Relaxed surfaces of YFe2Si2 (I4/mmm)

Miller indices refer to the conventional cell with roughly a = 3.9 Å, c = 9.9 Å. A slab's termination, or an adsorbate's site, needn't be the most stable one. Unless it was free, the lattice is the bulk crystal's, which may come from another functional.

A (001) slab (12 Fe, 12 Si and 6 Y atoms, net moment 29.8 μB), relaxed in r2SCAN:
30
Lattice="5.4637 0 0 0 5.4637 0 0 0 30.9803" pbc="T T F"
Y 0 0 7.896
Si 2.732 0 8.827
Si 0 2.732 8.827
Fe 1.371 1.371 10.274
Fe 4.093 1.371 10.274
Fe 1.371 4.093 10.274
Fe 4.093 4.093 10.274
Si 0 0 11.689
Si 2.732 2.732 11.681
Y 2.732 0 12.869
Y 0 2.732 12.869
Si 0 0 14.079
Si 2.732 2.732 14.078
Fe 1.364 1.366 15.49
Fe 4.1 1.366 15.49
Fe 1.364 4.098 15.49
Fe 4.1 4.098 15.49
Si 2.732 0 16.903
Si 0 2.732 16.901
Y 0 0 18.111
Y 2.732 2.732 18.111
Si 2.732 0 19.299
Si 0 2.732 19.292
Fe 1.371 1.361 20.707
Fe 4.093 1.361 20.707
Fe 1.371 4.103 20.707
Fe 4.093 4.103 20.707
Si 0 0 22.153
Si 2.732 2.732 22.153
Y 0 2.732 23.084

A (001) slab (6 Fe, 6 Si and 3 Y atoms, net moment 13.7 μB), relaxed in r2SCAN with the first 5 atoms held:
15
Lattice="3.8635 0 0 0 3.8635 0 0 0 29.7852" pbc="T T F"
Si 1.932 1.932 12.877
Fe 1.932 0 14.295
Fe 0 1.932 14.295
Si 0 0 15.713
Y 1.932 1.932 16.908
Si 0 0 7.9
Fe 1.932 0 9.146
Fe 0 1.932 9.146
Si 1.932 1.932 10.462
Y 0 0 11.694
Si 0 0 18.103
Fe 1.932 0 19.536
Fe 0 1.932 19.536
Si 1.932 1.932 21.047
Y 0 0 21.902

A (103) slab (10 Fe, 10 Si and 5 Y atoms, net moment 24.3 μB), relaxed in r2SCAN:
25
Lattice="3.8635 0 0 -1.9317 7.8041 0 0 0 26.944" pbc="T T F"
Si 0 7.02 7.903
Fe 1.932 1.508 8.023
Y 1.932 4.925 8.295
Si 0 2.687 8.605
Fe 0 0.229 9.017
Fe 0 6.699 10.276
Si 0 4.3 10.439
Y 1.932 2.069 10.903
Si 1.932 7.635 11.337
Fe 1.932 5.261 11.486
Fe 0 3.825 12.789
Si 0 1.449 13.107
Y 0 7.001 13.472
Si 1.932 4.75 13.837
Fe 1.932 2.373 14.155
Fe 0 0.937 15.458
Si 1.932 6.367 15.607
Y 0 4.129 16.041
Si 1.932 1.898 16.505
Fe 0 7.304 16.668
Fe 1.932 5.97 17.927
Si 1.932 3.512 18.339
Y 0 1.273 18.649
Fe 0 4.69 18.921
Si 0 6.983 19.041

A (105) slab (28 Fe, 28 Si and 14 Y atoms, net moment 65.2 μB), relaxed in r2SCAN:
70
Lattice="3.8635 0 0 0 21.9644 0 0 0 28.1712" pbc="T T F"
Si 1.932 2.179 7.744
Y 0 0.129 7.765
Si 0 13.03 8.182
Fe 1.932 4.372 8.426
Fe 0 15.3 8.433
Fe 0 2.891 9.076
Fe 1.932 13.846 9.164
Si 1.932 16.3 9.25
Si 0 5.38 9.264
Y 1.932 7.657 9.502
Y 0 18.578 9.516
Si 1.932 20.818 9.495
Si 0 9.798 9.609
Fe 1.932 1.268 9.983
Fe 0 12.038 10.192
Fe 0 21.54 10.79
Fe 1.932 10.476 10.92
Si 0 1.927 11.234
Y 1.932 4.22 11.349
Si 1.932 12.841 11.259
Si 0 6.509 11.425
Y 0 15.14 11.355
Si 1.932 17.417 11.403
Fe 1.932 19.811 11.707
Fe 0 8.88 11.84
Fe 0 18.115 12.635
Fe 1.932 7.163 12.679
Si 0 20.498 12.951
Si 1.932 9.506 13.099
Y 1.932 0.805 13.155
Si 0 3.074 13.336
Y 0 11.758 13.258
Si 1.932 14.028 13.356
Fe 0 5.461 13.587
Fe 1.932 16.419 13.583
Fe 1.932 3.701 14.584
Fe 0 14.707 14.588
Si 1.932 6.088 14.835
Si 0 17.098 14.816
Y 1.932 19.368 14.914
Y 0 8.357 15.016
Si 0 21.62 15.072
Si 1.932 10.628 15.221
Fe 0 1.998 15.492
Fe 1.932 13.011 15.536
Fe 1.932 0.281 16.331
Fe 0 11.315 16.464
Si 1.932 2.653 16.746
Y 0 4.941 16.822
Si 0 13.709 16.768
Y 1.932 15.986 16.816
Si 1.932 7.235 16.937
Si 0 18.285 16.912
Fe 0 20.65 17.252
Fe 1.932 9.586 17.381
Fe 1.932 19.088 17.979
Fe 0 7.894 18.188
Si 1.932 21.328 18.562
Y 0 1.505 18.669
Si 0 10.308 18.676
Y 1.932 12.548 18.655
Si 1.932 3.782 18.907
Si 0 14.826 18.921
Fe 0 17.28 19.007
Fe 1.932 6.271 19.095
Fe 0 4.789 19.746
Fe 1.932 15.826 19.738
Si 1.932 18.096 19.989
Si 0 6.983 20.427
Y 1.932 9.033 20.406

A (116) slab (16 Fe, 16 Si and 8 Y atoms, net moment 38.6 μB), relaxed in r2SCAN:
40
Lattice="5.4637 0 0 0 9.7205 0 0 0 26.5053" pbc="T T F"
Si 0 3.371 7.703
Y 0 0.565 8.169
Fe 1.182 5.28 8.345
Fe 4.282 5.28 8.345
Si 0 7.351 8.417
Si 2.732 1.114 9.049
Y 2.732 7.924 9.55
Fe 1.396 3.028 9.628
Fe 4.067 3.028 9.628
Si 2.732 4.971 10.061
Si 0 8.577 10.545
Fe 1.38 0.768 11.04
Fe 4.084 0.768 11.04
Y 0 5.652 11.095
Si 0 2.666 11.516
Si 2.732 6.287 12.081
Y 2.732 3.321 12.53
Fe 1.351 8.199 12.49
Fe 4.113 8.199 12.49
Si 2.732 0.373 12.966
Si 0 3.959 13.54
Y 0 1.011 13.975
Fe 1.381 5.853 14.016
Fe 4.082 5.853 14.016
Si 0 7.765 14.424
Si 2.732 1.666 14.99
Y 2.732 8.4 15.411
Fe 1.352 3.564 15.465
Fe 4.112 3.564 15.465
Si 2.732 5.475 15.961
Si 0 9.081 16.444
Fe 1.335 1.304 16.877
Fe 4.128 1.304 16.877
Y 0 6.129 16.956
Si 0 3.218 17.456
Si 2.732 6.702 18.089
Fe 1.55 8.772 18.161
Fe 3.914 8.772 18.161
Y 2.732 3.767 18.337
Si 2.732 0.961 18.802
